Relaxed point defects in Zr2N4ZnLi2 (Pm)

Each is one defect in a periodic cell, named by the atoms that it adds and removes. Nearby atoms may have rearranged, and its site needn't be the most stable one. Unless it was free, the lattice is the bulk crystal's, which may come from another functional.

One interstitial N atom (Li16N33Zn8Zr16, charge -2, atomic moments summing to 0.8 μB), loosely relaxed in r2SCAN:
73
Lattice="-5.7214 -6.4858 5.3117 5.7214 -6.4858 -5.3117 5.8383 -6.4858 5.3489" pbc="T T T"
Li 3.722 -6.497 -3.438
Zn 7.214 -9.718 -2.514
Li 4.923 -8.11 -2.293
N 6.738 -8.075 -1.393
N 3.845 -6.489 -1.416
N 3.901 -9.747 -1.341
Zr 8.672 -11.353 -0.268
Zr 2.894 -8.106 -0.326
Zr 2.889 -4.869 -0.266
Zr 5.75 -9.713 0.003
Zr 2.868 -11.356 0.068
N 1.857 -13.106 0.848
N 1.858 -9.603 0.846
N 7.751 -12.979 0.937
N 7.75 -9.728 0.936
N 1.99 -6.485 0.942
N 1.99 -3.25 0.94
N -1.036 -11.354 0.977
N 4.847 -11.353 0.987
N -1.039 -8.118 1.02
N 4.746 -8.111 1.016
N -1.006 -4.868 0.991
N -1.039 -1.617 1.019
Li -2 -9.724 1.873
Li 3.768 -6.502 1.909
Li -2.009 -6.435 1.874
Li -2.009 -3.301 1.874
Li 3.708 -13.043 2.075
Li 3.711 -9.668 2.074
N 2.761 -11.355 2.615
Zn 1.388 -12.907 2.739
Zn 1.389 -9.8 2.738
Zn 7.34 -16.274 2.824
Zn 7.308 -12.977 2.821
Zn 7.306 -9.729 2.819
Zn 1.494 -6.503 2.799
Li 5.048 -14.622 3.027
Li -0.912 -11.353 3.03
Li 5.046 -11.357 2.981
Li -0.797 -8.112 3.019
Li 5.048 -8.085 3.027
Li -0.851 -4.868 3.098
N 3.944 -16.22 3.925
N 6.806 -14.614 3.902
N -1.877 -9.734 3.896
N 1.017 -8.148 3.92
N 6.806 -8.093 3.902
N 3.945 -6.488 3.926
N 1.005 -4.867 3.923
N 4.143 -13.086 4.036
N 0.754 -11.353 4.007
N 6.798 -11.353 3.959
N 4.142 -9.621 4.035
N -1.818 -6.475 3.97
Zr 2.982 -11.353 4.776
Zr -2.826 -8.113 4.984
Zr 2.997 -14.588 5.055
Zr 2.996 -8.121 5.055
Zr 5.809 -16.206 5.292
Zr 0.07 -12.96 5.348
Zr 0.069 -9.749 5.349
Zr 0.029 -6.509 5.315
Zr 5.81 -6.5 5.292
Zr 5.821 -12.973 5.363
Zr 5.82 -9.734 5.362
N 2.032 -12.945 6.227
N 2.031 -9.762 6.227
N -0.975 -8.11 6.328
N -0.981 -11.355 6.353
Li -1.954 -9.72 7.22
Zn 1.619 -12.918 8.135
Li -0.737 -11.354 8.344
N 1.056 -11.353 9.302

One interstitial Li atom (Li17N32Zn8Zr16, charge +1), loosely relaxed in r2SCAN:
73
Lattice="-5.7214 -6.4858 5.3117 5.7214 -6.4858 -5.3117 5.8383 -6.4858 5.3489" pbc="T T T"
Li 3.751 -6.484 -3.396
Zn 7.214 -9.768 -2.492
Li 4.944 -8.126 -2.299
N 3.893 -9.726 -1.386
N 3.868 -6.491 -1.37
N 6.71 -8.167 -1.329
Zr 2.938 -11.351 -0.352
Zr 2.917 -8.117 -0.27
Zr 8.702 -11.349 -0.233
Zr 2.897 -4.869 -0.244
Zr 5.797 -12.982 0.037
Zr 5.799 -9.724 0.036
Zr 0.006 -6.472 0.011
Zr 5.767 -6.494 0
Zr 0.007 -3.267 0.013
N 7.76 -12.959 0.981
N 1.935 -12.927 0.969
N -0.94 -11.353 1.019
N 4.756 -11.353 0.992
N 1.934 -9.778 0.97
N 7.758 -9.745 0.985
N -1.043 -8.097 0.984
N 4.733 -8.109 1.006
N 1.938 -6.496 0.955
N 1.939 -3.24 0.953
N -1.042 -1.638 0.982
Li 1.02 -11.352 1.768
Li 3.801 -12.921 1.861
Li 3.802 -9.783 1.861
Li -1.971 -9.735 1.917
Li -2.025 -6.463 1.902
Li 3.765 -6.501 1.935
Li -2.024 -3.273 1.9
Zn 7.248 -16.212 2.801
Zn 7.307 -12.967 2.848
Zn 1.49 -6.454 2.821
Zn 1.731 -13.203 2.9
Zn 7.304 -9.739 2.85
Zn 1.734 -9.501 2.901
Li 4.965 -14.564 3.025
Li 4.982 -11.354 3.026
Li -0.778 -8.095 3.015
Li 4.963 -8.142 3.027
Li -0.763 -4.868 3.01
Li -0.867 -11.354 3.098
N 3.871 -12.992 3.898
N 0.995 -11.352 3.88
N -1.854 -9.731 3.942
N 3.869 -9.716 3.897
N -1.829 -6.494 3.927
N 3.966 -16.221 3.97
N 6.768 -14.589 3.963
N 6.754 -11.354 3.979
N 0.987 -8.054 3.986
N 6.765 -8.118 3.967
N 3.965 -6.484 3.973
N 1.013 -4.867 3.976
Zr 2.934 -11.356 5.015
Zr -2.802 -8.104 5.043
Zr 2.973 -14.602 5.115
Zr 2.973 -8.108 5.116
Zr 5.812 -16.174 5.28
Zr 0.043 -9.728 5.313
Zr 5.813 -6.53 5.281
N 1.999 -12.969 6.259
N -0.987 -11.355 6.313
N 4.784 -11.355 6.323
N 1.999 -9.741 6.257
N -0.987 -8.111 6.317
Li -1.955 -9.72 7.245
Zn 1.525 -12.982 8.114
Li -0.732 -11.353 8.334
N 1.058 -11.354 9.252

One interstitial Zn atom (Li16N32Zn9Zr16, charge +2), loosely relaxed in r2SCAN:
73
Lattice="-5.7214 -6.4858 5.3117 5.7214 -6.4858 -5.3117 5.8383 -6.4858 5.3489" pbc="T T T"
Zr 5.708 -6.489 -5.25
Li 3.714 -6.436 -3.423
Zn 7.171 -9.738 -2.481
Li 4.887 -8.079 -2.266
N 3.785 -6.51 -1.389
N 3.882 -9.752 -1.305
N 6.681 -8.113 -1.319
Zr 8.695 -11.362 -0.309
Zr 2.843 -4.873 -0.285
Zr 2.867 -11.363 -0.215
Zr 2.889 -8.125 -0.191
Zr 5.726 -9.68 -0.021
Zr -0.014 -9.743 0.059
Zr -0.028 -6.512 0.067
Zr 5.746 -6.485 0.062
Zr -0.027 -3.228 0.068
N 1.936 -12.962 1.011
N 7.696 -12.944 1.023
N -1.062 -11.356 1.015
N 7.694 -9.773 1.02
N 1.941 -9.749 1.005
N -1.073 -8.112 1.029
N 4.706 -8.099 1.039
N 1.909 -6.494 0.969
N -1.078 -4.872 1.027
N 1.911 -3.257 0.969
N -1.076 -1.631 1.031
N 4.81 -11.363 1.125
Li 6.844 -11.359 1.804
Li 3.74 -13.054 1.937
Li -2.009 -9.794 1.89
Li 3.739 -9.66 1.939
Li 3.724 -6.467 1.949
Li -2.042 -6.515 1.972
Li -2.044 -3.231 1.974
Zn 1.451 -6.498 2.832
Zn 7.229 -16.258 2.877
Zn 7.476 -13.255 2.935
Zn 1.495 -12.961 2.881
Zn 1.488 -9.755 2.874
Zn 7.473 -9.459 2.933
Li -0.821 -11.357 3.045
Li -0.836 -8.152 3.045
Li 4.971 -14.624 3.073
Zn 4.851 -11.358 3.143
Li 4.972 -8.09 3.074
Li -0.821 -4.873 3.053
N 6.741 -11.358 3.914
N -1.939 -9.716 3.926
N 6.766 -17.843 4.032
N 3.918 -16.217 3.978
N 3.88 -12.982 3.972
N 0.943 -11.357 4.016
N 3.889 -9.734 3.974
N 0.959 -8.122 3.988
N 6.73 -8.055 4.049
N -1.835 -6.482 4.006
N 3.919 -6.498 3.976
N 0.964 -4.874 3.973
N 6.73 -14.658 4.052
Zr 2.946 -14.624 5.098
Zr -2.844 -8.098 5.128
Zr 2.944 -8.094 5.093
Zr 2.889 -11.355 5.197
Zr 0.015 -6.556 5.288
Zr 0.026 -9.743 5.372
N 1.97 -12.984 6.325
N -1.04 -11.357 6.324
N 1.968 -9.727 6.328
N -1.016 -8.131 6.349
Li -1.998 -9.765 7.263
Zn 1.512 -12.942 8.188
Li -0.732 -11.359 8.365

One interstitial Zr atom (Li16N32Zn8Zr17, charge +4), loosely relaxed in r2SCAN:
73
Lattice="-5.7214 -6.4858 5.3117 5.7214 -6.4858 -5.3117 5.8383 -6.4858 5.3489" pbc="T T T"
Zr 5.677 -6.48 -5.211
Li 3.63 -6.467 -3.33
Zn 7.234 -9.725 -2.469
Li 4.951 -8.036 -2.296
N 3.827 -9.739 -1.338
N 6.693 -8.113 -1.32
N 3.92 -6.486 -1.315
Zr 8.669 -11.355 -0.327
Zr 2.871 -8.083 -0.301
Zr 2.894 -4.866 -0.272
Zr 2.836 -11.354 -0.111
Zr 5.689 -9.708 -0.105
Zr -0.043 -9.745 0.099
Zr 0.037 -6.512 0.141
Zr 5.706 -6.478 0.052
Zr 0.039 -3.229 0.147
N 1.915 -13 1.017
N 7.692 -12.917 0.963
N -1.115 -11.356 1.038
N 4.721 -11.354 1.011
N 7.691 -9.797 0.968
N 1.913 -9.711 1.014
N -1.094 -8.116 1.022
N 1.954 -6.494 0.967
N 1.955 -3.243 0.974
N -1.097 -1.624 1.021
N 4.756 -8.118 1.054
N -1.067 -4.87 1.062
Li 3.611 -13.313 1.926
Li 3.611 -9.4 1.92
Li 3.743 -6.463 1.938
Li -2.085 -9.763 1.98
Li -1.987 -6.58 1.973
Li -1.99 -3.154 1.973
Li 7.533 -11.365 2.211
Zn 7.077 -13.938 2.375
Zn 7.096 -8.811 2.406
Zn 1.505 -6.498 2.833
Zn 1.47 -12.917 2.894
Zn 1.466 -9.789 2.89
Zn 7.389 -16.415 2.966
Li -0.776 -8.185 3.017
Li -0.88 -4.867 3.042
Li 4.911 -14.697 3.146
Li -0.78 -11.357 3.059
Zr 4.885 -11.356 3.06
Li 4.919 -8.014 3.138
N 3.896 -12.938 3.932
N 3.901 -9.77 3.931
N 0.941 -4.871 3.938
N 3.885 -16.209 3.972
N 6.718 -14.688 4.047
N -1.803 -9.734 3.996
N 0.971 -8.109 3.988
N -1.893 -6.487 3.975
N 3.887 -6.503 3.97
N 6.725 -17.844 4.108
N 0.991 -11.354 4.069
N 6.675 -11.354 4.059
N 6.722 -8.025 4.053
Zr -2.849 -8.144 5.02
Zr 2.937 -14.632 5.085
Zr 2.938 -8.078 5.077
Zr -0.029 -6.515 5.204
Zr 2.837 -11.354 5.391
Zr -0.017 -9.746 5.359
N 2.006 -13.036 6.387
N -1.019 -11.355 6.358
N 2.003 -9.67 6.386
N -0.958 -8.105 6.372
Li -1.973 -9.766 7.253
Zn 1.671 -12.794 8.28
Li -0.726 -11.36 8.373

N in place of one Li atom (Li15N33Zn8Zr16, charge +2), loosely relaxed in r2SCAN:
72
Lattice="-5.7214 -6.4858 5.3117 5.7214 -6.4858 -5.3117 5.8383 -6.4858 5.3489" pbc="T T T"
Li 3.707 -6.485 -3.43
Zn 7.239 -9.724 -2.501
Li 4.961 -8.078 -2.327
N 3.898 -9.723 -1.389
N 6.76 -8.085 -1.38
N 3.904 -6.489 -1.4
Zr 8.675 -11.386 -0.29
Zr 2.944 -8.125 -0.298
Zr 2.946 -4.853 -0.3
Zr 2.878 -11.383 -0.212
Zr 5.716 -9.751 -0.05
Zr 5.781 -6.486 -0.015
Zr 5.728 -12.972 0.055
Zr 0.16 -6.486 0.113
N 1.851 -12.974 0.847
N 1.943 -9.725 0.936
N 1.942 -3.25 0.933
N 7.723 -12.975 0.955
N 4.746 -11.293 0.99
N 7.744 -9.746 0.989
N 4.741 -8.106 0.974
N 1.992 -6.489 0.979
Li -1.982 -9.802 1.934
Li 3.744 -9.686 1.898
Li -1.983 -6.49 1.897
Li 3.785 -6.486 1.895
Li -1.976 -3.175 1.932
Zn 1.416 -12.975 2.694
N 3.808 -12.976 2.681
Zn 7.3 -12.973 2.83
Zn 1.53 -9.739 2.818
Zn 7.324 -16.224 2.874
Li 5.077 -14.777 2.927
Li 5.072 -11.174 2.928
Zn 7.311 -9.722 2.866
Zn 1.532 -6.489 2.859
Li -0.756 -11.379 2.985
Li -0.807 -8.097 3.018
Li 4.996 -8.125 2.995
Li -0.811 -4.883 3.019
N 4.161 -12.973 3.786
N 3.907 -16.185 3.947
N 1.04 -11.381 3.931
N 3.9 -9.764 3.941
N -1.822 -9.737 3.924
N 6.766 -8.118 3.936
N 3.905 -6.49 3.907
N 6.755 -14.567 3.977
N 6.755 -11.378 3.975
N 0.973 -8.113 3.954
N -1.841 -6.488 3.965
N 0.974 -4.863 3.951
Zr 2.953 -8.081 5.025
Zr -2.844 -8.077 5.096
Zr 2.868 -14.74 5.236
Zr 2.868 -11.202 5.239
Zr -0.006 -9.716 5.263
Zr 5.788 -6.487 5.283
Zr 5.83 -16.219 5.354
Zr 5.829 -9.73 5.351
N 2.046 -12.973 6.25
N 4.785 -17.841 6.312
N 4.785 -14.571 6.318
N -0.982 -11.358 6.289
N 4.786 -11.376 6.318
N 2.022 -9.715 6.305
N -0.976 -8.169 6.301
N 4.787 -8.107 6.311
Li -1.983 -9.775 7.214
Zn 1.595 -12.972 8.143
Li -0.721 -11.334 8.309
N 1.047 -11.344 9.25

N in place of one Li atom (Li15N33Zn8Zr16, charge +4), loosely relaxed in r2SCAN:
72
Lattice="-5.7214 -6.4858 5.3117 5.7214 -6.4858 -5.3117 5.8383 -6.4858 5.3489" pbc="T T T"
Li 3.685 -6.403 -3.343
Zn 7.309 -9.715 -2.468
Li 4.945 -8.086 -2.315
N 3.887 -9.705 -1.399
N 6.758 -8.07 -1.37
N 3.938 -6.465 -1.346
Zr 2.885 -11.351 -0.325
Zr 8.693 -11.355 -0.313
Zr 2.917 -8.115 -0.282
Zr 3.069 -4.864 -0.178
Zr 5.689 -9.767 -0.08
Zr 5.764 -6.541 -0.024
Zr 0.056 -6.541 0.157
Zr 0.058 -3.191 0.156
N 1.943 -12.963 0.918
N 4.719 -11.351 0.863
N 1.944 -9.739 0.916
N 1.978 -6.473 0.939
N 1.978 -3.259 0.941
N 7.739 -12.966 0.96
N -1.042 -11.35 0.975
N 7.739 -9.739 0.956
N 4.753 -8.132 1.007
N -1.032 -4.866 1.017
Li 3.796 -12.832 1.866
Li 3.798 -9.865 1.864
Li -2.002 -6.511 1.946
Li 3.797 -6.54 1.928
Li -2.003 -3.221 1.945
Li -2.037 -9.813 1.967
Zn 7.271 -16.207 2.846
Zn 7.117 -13.084 2.76
Zn 1.431 -12.941 2.757
Zn 1.432 -9.764 2.756
Zn 7.119 -9.62 2.758
Zn 1.585 -6.504 2.842
Li 4.991 -14.56 3.032
Li -0.741 -11.351 3.026
Li -0.777 -8.131 2.996
Li 4.993 -8.142 3.032
Li -0.766 -4.866 2.981
N 4.963 -11.35 3.645
N 6.345 -11.351 3.729
N 4.325 -12.517 3.771
N 4.325 -10.183 3.771
N 3.882 -16.165 3.946
N 1.036 -8.148 3.942
N -1.833 -6.514 3.914
N 3.885 -6.539 3.944
N 1.007 -4.867 3.929
N 6.758 -14.583 3.988
N 1.066 -11.35 3.963
N -1.786 -9.75 3.964
N 6.759 -8.12 3.987
Zr -2.807 -8.104 5.033
Zr 2.867 -14.729 5.213
Zr 2.869 -7.971 5.208
Zr -0.03 -6.449 5.234
Zr 5.829 -16.231 5.338
Zr 2.847 -11.35 5.278
Zr 0.038 -9.675 5.287
Zr 5.826 -6.472 5.337
N 4.775 -14.577 6.329
N 2.043 -12.974 6.28
N -0.989 -11.351 6.313
N 2.041 -9.724 6.279
N -0.969 -8.083 6.319
N 4.773 -8.126 6.331
Li -1.922 -9.678 7.241
Zn 1.552 -12.982 8.158
Li -0.744 -11.353 8.313
N 1.015 -11.352 9.249

N in place of one Li atom (Li15N33Zn8Zr16, charge -2), loosely relaxed in r2SCAN:
72
Lattice="-5.7214 -6.4858 5.3117 5.7214 -6.4858 -5.3117 5.8383 -6.4858 5.3489" pbc="T T T"
Zn 7.274 -9.686 -2.47
Li 4.999 -8.045 -2.335
N 3.878 -9.695 -1.394
N 6.774 -8.053 -1.373
N 3.891 -6.479 -1.421
Zr 8.656 -11.338 -0.259
Zr 2.912 -8.094 -0.32
Zr 2.921 -4.847 -0.326
Zr 2.922 -11.333 -0.154
Zr 11.532 -12.96 0.035
Zr 5.77 -9.713 -0.016
Zr -0.015 -6.462 0.046
Zr 5.706 -12.977 0.086
N 1.78 -12.861 0.913
N 1.945 -9.687 0.933
N 1.946 -6.477 0.936
N 7.701 -12.968 0.977
N 4.715 -11.137 0.976
N 7.728 -9.731 0.994
N -1.037 -8.115 1.038
N 4.727 -8.06 0.988
N -1.026 -4.827 1.045
N 1.971 -3.238 0.964
N 4.277 -13.719 1.464
Li 9.503 -12.97 1.926
Li -2.016 -9.763 1.928
Li 3.804 -9.649 1.925
Li 3.755 -6.483 1.864
Li -2.025 -3.194 1.929
Li -2.018 -6.47 1.965
Zn 7.201 -16.189 2.801
Zn 1.979 -12.971 2.835
Zn 7.229 -12.954 2.839
Zn 1.525 -9.73 2.8
Zn 1.524 -6.466 2.832
Li 4.826 -11.585 2.91
Zn 7.253 -9.709 2.857
Li -0.72 -11.412 2.96
Li 4.983 -8.074 3.036
Li 4.84 -14.468 3.122
Li -0.819 -8.112 3.058
Li -0.803 -4.84 3.058
N 1.059 -11.368 3.927
N -1.835 -9.76 3.907
N 1 -8.109 3.922
N 3.865 -6.47 3.905
N 3.913 -16.202 3.955
N 6.725 -14.568 3.966
N 6.73 -11.347 3.975
N 3.936 -9.716 3.962
N 6.766 -8.095 4.002
N -1.807 -6.495 3.981
N 0.977 -4.838 3.961
N 3.903 -12.96 4.139
Zr 2.932 -8.1 5.041
Zr 2.97 -11.317 5.118
Zr 2.949 -14.579 5.161
Zr 0.064 -9.788 5.226
Zr -2.784 -8.039 5.232
Zr 5.817 -16.211 5.339
Zr 0.073 -12.979 5.293
Zr 5.822 -9.71 5.348
N 4.758 -17.817 6.325
N 1.988 -12.962 6.332
N -0.996 -11.402 6.288
N 2.035 -9.72 6.28
N -0.825 -8.392 6.321
N 4.772 -8.096 6.33
Li -1.9 -9.855 7.235
Zn 1.535 -12.957 8.193
Li -0.751 -11.384 8.343
N 1.016 -11.314 9.267

N in place of one Li atom (Li15N33Zn8Zr16, charge -4), loosely relaxed in r2SCAN:
72
Lattice="-5.7214 -6.4858 5.3117 5.7214 -6.4858 -5.3117 5.8383 -6.4858 5.3489" pbc="T T T"
Zn 7.405 -9.7 -2.456
Li 5.062 -7.994 -2.399
N 3.868 -6.488 -1.468
N 3.95 -9.678 -1.384
N 6.845 -8.021 -1.409
Zr 2.942 -8.118 -0.344
Zr 2.942 -4.857 -0.344
Zr 8.594 -11.33 -0.235
Zr 5.756 -9.675 -0.186
Zr 0.015 -9.752 -0.013
Zr 0.016 -3.22 -0.014
Zr 2.952 -11.465 0.13
Zr -0.009 -6.488 0.075
Zr 5.609 -12.974 0.301
N 1.549 -12.974 0.834
N 1.988 -6.489 0.939
N 7.679 -12.974 1.012
N 4.961 -11.01 1.023
N 1.969 -9.713 0.958
N 7.778 -9.722 0.979
N 4.743 -8.035 0.956
N 1.97 -3.263 0.958
N -1.005 -8.149 1.069
N -1.003 -4.826 1.069
N 3.782 -12.973 1.529
Li 3.766 -6.488 1.814
Li 9.488 -12.973 1.905
Li 3.921 -9.606 1.898
Li -2.011 -9.773 1.953
Li -1.997 -6.488 1.973
Li -2.01 -3.202 1.953
Zn 7.14 -16.214 2.78
Zn 2.071 -12.977 2.756
Zn 7.137 -9.734 2.779
Li 4.711 -14.292 2.857
Zn 7.256 -12.973 2.891
Li 4.707 -11.66 2.855
Li -0.66 -11.466 2.914
Zn 1.684 -9.766 2.857
Zn 1.583 -6.489 2.871
Li 4.928 -8.062 3.014
Li -0.834 -8.091 3.106
Li -0.835 -4.886 3.107
N 3.863 -16.217 3.921
N 1.123 -11.443 3.906
N -1.77 -9.784 3.928
N 3.863 -9.731 3.921
N 0.986 -8.142 3.928
N 6.686 -8.143 3.949
N 3.781 -6.488 3.858
N 0.986 -4.836 3.93
N 6.743 -14.6 3.985
N 6.742 -11.347 3.986
N -1.87 -6.487 4.015
N 4.004 -12.974 4.251
Zr 0.035 -9.785 5.126
Zr 2.873 -8.132 5.077
Zr 2.995 -14.607 5.152
Zr 2.996 -11.342 5.154
Zr 5.679 -6.488 5.224
Zr 0.136 -12.975 5.314
Zr -2.77 -7.997 5.44
N 4.727 -17.825 6.301
N -0.977 -11.429 6.268
N 2.057 -9.739 6.29
N -0.762 -8.452 6.334
N 4.727 -8.121 6.302
N 2.008 -12.974 6.366
Li -1.801 -9.856 7.209
Zn 1.64 -12.974 8.274
Li -0.793 -11.399 8.326
N 0.966 -11.318 9.261

N in place of one Li atom (Li15N33Zn8Zr16, charge +1, atomic moments summing to 0.7 μB), loosely relaxed in r2SCAN:
72
Lattice="-5.7214 -6.4858 5.3117 5.7214 -6.4858 -5.3117 5.8383 -6.4858 5.3489" pbc="T T T"
Li 3.7 -6.487 -3.434
Zn 7.257 -9.719 -2.502
Li 4.983 -8.065 -2.342
N 3.904 -9.717 -1.396
N 6.768 -8.078 -1.385
N 3.907 -6.488 -1.41
Zr 8.671 -11.365 -0.295
Zr 2.942 -8.12 -0.306
Zr 2.943 -4.855 -0.308
Zr 2.886 -11.384 -0.227
Zr 5.72 -9.735 -0.059
Zr 5.717 -12.974 0.059
Zr 0.125 -6.487 0.116
N 1.855 -12.975 0.804
N 1.947 -9.734 0.928
N 1.947 -3.242 0.926
N 7.725 -12.973 0.951
N 4.751 -11.28 0.956
N 7.743 -9.733 0.985
N -1.047 -8.099 0.991
N 4.744 -8.101 0.973
N 2.001 -6.487 0.972
N -1.046 -4.877 0.991
Li -1.985 -9.8 1.933
Li 3.762 -9.703 1.893
Li -2.002 -6.489 1.921
Li 3.792 -6.487 1.879
Li -1.982 -3.177 1.932
Zn 1.547 -12.975 2.694
Zn 7.29 -12.975 2.831
Zn 1.538 -9.743 2.812
Zn 7.278 -9.733 2.848
Zn 7.288 -16.217 2.853
Li 5.044 -14.665 2.917
N 3.695 -12.977 2.889
Li 5.04 -11.287 2.917
Zn 1.555 -6.488 2.863
Li -0.736 -11.395 2.969
Li -0.796 -8.1 3.022
Li 4.981 -8.127 2.998
Li -0.798 -4.877 3.022
N 3.911 -16.178 3.939
N 1.046 -11.385 3.929
N 3.909 -9.769 3.939
N -1.814 -9.745 3.917
N 0.985 -8.119 3.945
N 6.755 -8.129 3.932
N 3.887 -6.487 3.898
N 0.985 -4.857 3.945
N 6.766 -14.574 3.971
N 4.137 -12.974 4.004
N 6.766 -11.373 3.97
N -1.822 -6.488 3.962
Zr 2.951 -8.095 5.017
Zr -2.834 -8.078 5.083
Zr 2.887 -14.714 5.219
Zr 2.887 -11.233 5.22
Zr 5.825 -16.216 5.331
Zr 0.066 -12.975 5.28
Zr -0.002 -9.725 5.254
Zr 5.826 -9.732 5.332
Zr 5.803 -6.488 5.295
N 4.782 -17.839 6.306
N 2.026 -12.974 6.275
N -0.977 -11.362 6.284
N 2.023 -9.727 6.298
N -0.97 -8.181 6.268
N 4.782 -8.109 6.306
Li -1.961 -9.759 7.204
Zn 1.54 -12.974 8.144
Li -0.738 -11.332 8.309
N 1.034 -11.334 9.245

N in place of one Li atom (Li15N33Zn8Zr16, charge +3, atomic moments summing to 0.7 μB), loosely relaxed in r2SCAN:
72
Lattice="-5.7214 -6.4858 5.3117 5.7214 -6.4858 -5.3117 5.8383 -6.4858 5.3489" pbc="T T T"
Li 3.684 -6.419 -3.349
Zn 7.303 -9.715 -2.476
Li 4.951 -8.086 -2.314
N 3.898 -9.704 -1.395
N 6.761 -8.07 -1.373
N 3.933 -6.463 -1.35
Zr 2.895 -11.355 -0.329
Zr 8.69 -11.359 -0.302
Zr 2.91 -8.11 -0.283
Zr 3.053 -4.866 -0.181
Zr 5.704 -9.761 -0.073
Zr 5.774 -6.529 -0.025
Zr 0.03 -6.512 0.134
Zr 0.03 -3.218 0.134
N 4.736 -11.353 0.847
N 1.946 -12.959 0.917
N 1.949 -9.744 0.913
N 1.977 -6.475 0.936
N 1.977 -3.254 0.935
N 7.747 -12.98 0.959
N -1.04 -11.351 0.975
N 7.75 -9.724 0.953
N -1.057 -8.097 0.987
N 4.758 -8.126 0.998
N -1.031 -4.865 1.047
N -1.057 -1.634 0.987
Li 3.822 -12.811 1.89
Li 3.824 -9.891 1.888
Li 3.803 -6.542 1.924
Li -2.037 -9.797 1.963
Li -2.01 -6.506 1.952
Li -2.011 -3.224 1.952
Zn 7.252 -16.198 2.834
Zn 7.108 -13.029 2.771
Zn 1.454 -12.937 2.763
Zn 1.455 -9.767 2.758
Zn 7.109 -9.674 2.767
Zn 1.582 -6.503 2.836
Li 4.978 -14.533 3.037
Li -0.746 -11.35 3.026
Li 4.981 -8.17 3.034
Li -0.769 -8.131 2.998
Li -0.758 -4.865 2.994
N 4.908 -11.35 3.559
N 4.258 -12.58 3.827
N 6.352 -11.35 3.789
N 4.257 -10.121 3.827
N 3.89 -16.172 3.945
N 1.042 -8.15 3.936
N -1.82 -6.513 3.916
N 3.895 -6.534 3.941
N 1.018 -4.866 3.924
N 6.758 -14.581 3.978
N 1.056 -11.35 3.965
N -1.791 -9.752 3.962
N 6.759 -8.123 3.977
Zr -2.812 -8.101 5.029
Zr 2.89 -14.701 5.196
Zr 2.891 -11.352 5.246
Zr 2.889 -7.993 5.196
Zr -0.015 -6.46 5.238
Zr 5.83 -16.22 5.341
Zr 0.052 -9.685 5.286
Zr 5.83 -6.482 5.339
N 2.037 -12.974 6.279
N -0.992 -11.35 6.311
N 2.038 -9.726 6.276
N -0.965 -8.091 6.312
Li -1.92 -9.676 7.238
Zn 1.531 -12.989 8.148
Li -0.746 -11.351 8.316
N 1.019 -11.35 9.246

N in place of one Li atom (Li15N33Zn8Zr16, charge -1, atomic moments summing to 0.7 μB), loosely relaxed in r2SCAN:
72
Lattice="-5.7214 -6.4858 5.3117 5.7214 -6.4858 -5.3117 5.8383 -6.4858 5.3489" pbc="T T T"
Zn 7.281 -9.679 -2.478
Li 5.001 -8.043 -2.338
N 3.876 -9.698 -1.392
N 6.77 -8.054 -1.371
N 3.888 -6.473 -1.414
Zr 8.651 -11.33 -0.255
Zr 2.917 -8.096 -0.316
Zr 2.928 -4.852 -0.303
Zr 2.93 -11.344 -0.153
Zr 5.719 -12.972 0.045
Zr 5.761 -9.719 -0.026
Zr -0.007 -6.473 0.039
Zr 5.789 -6.497 -0.024
Zr 11.51 -12.943 0.057
N 1.825 -12.923 0.89
N 1.952 -9.695 0.929
N 1.95 -6.463 0.932
N 1.977 -3.211 0.947
N 7.694 -12.967 0.974
N 4.724 -11.147 0.975
N 7.727 -9.731 0.987
N -1.04 -8.108 1.039
N 4.727 -8.062 0.987
N -1.034 -4.831 1.042
N 4.33 -13.744 1.501
Li 9.495 -12.967 1.937
Li -2.026 -9.75 1.949
Li 3.811 -9.652 1.927
Li 3.765 -6.482 1.877
Li -2.039 -3.188 1.935
Li -2.021 -6.473 1.969
Zn 7.204 -16.2 2.822
Zn 1.979 -12.982 2.829
Zn 7.23 -12.958 2.839
Zn 7.191 -9.755 2.822
Zn 1.533 -9.723 2.794
Zn 1.51 -6.465 2.815
Li 4.828 -11.567 2.919
Li -0.716 -11.409 2.967
Li 4.99 -8.071 3.035
Li -0.802 -4.833 3.048
Li -0.794 -8.107 3.053
Li 4.832 -14.508 3.181
N 1.056 -11.351 3.931
N -1.82 -9.718 3.947
N 1.016 -8.105 3.917
N 3.904 -6.47 3.928
N 3.902 -16.205 3.957
N 6.726 -14.572 3.973
N 6.732 -11.349 3.979
N 3.947 -9.715 3.973
N 6.783 -8.099 3.976
N -1.803 -6.497 3.99
N 0.984 -4.844 3.953
N 3.891 -12.955 4.114
Zr 2.942 -8.088 5.042
Zr 2.976 -11.331 5.119
Zr -2.904 -8.061 5.065
Zr 2.948 -14.58 5.166
Zr 0.099 -9.807 5.228
Zr 5.825 -16.201 5.354
Zr 5.797 -9.722 5.359
N 4.762 -17.815 6.341
N 1.99 -12.961 6.323
N -0.988 -11.394 6.291
N 2.006 -9.717 6.285
N 4.768 -8.094 6.334
N -0.813 -8.36 6.358
Li -1.91 -9.837 7.227
Zn 1.507 -12.917 8.169
Li -0.755 -11.37 8.352
N 1.012 -11.318 9.286
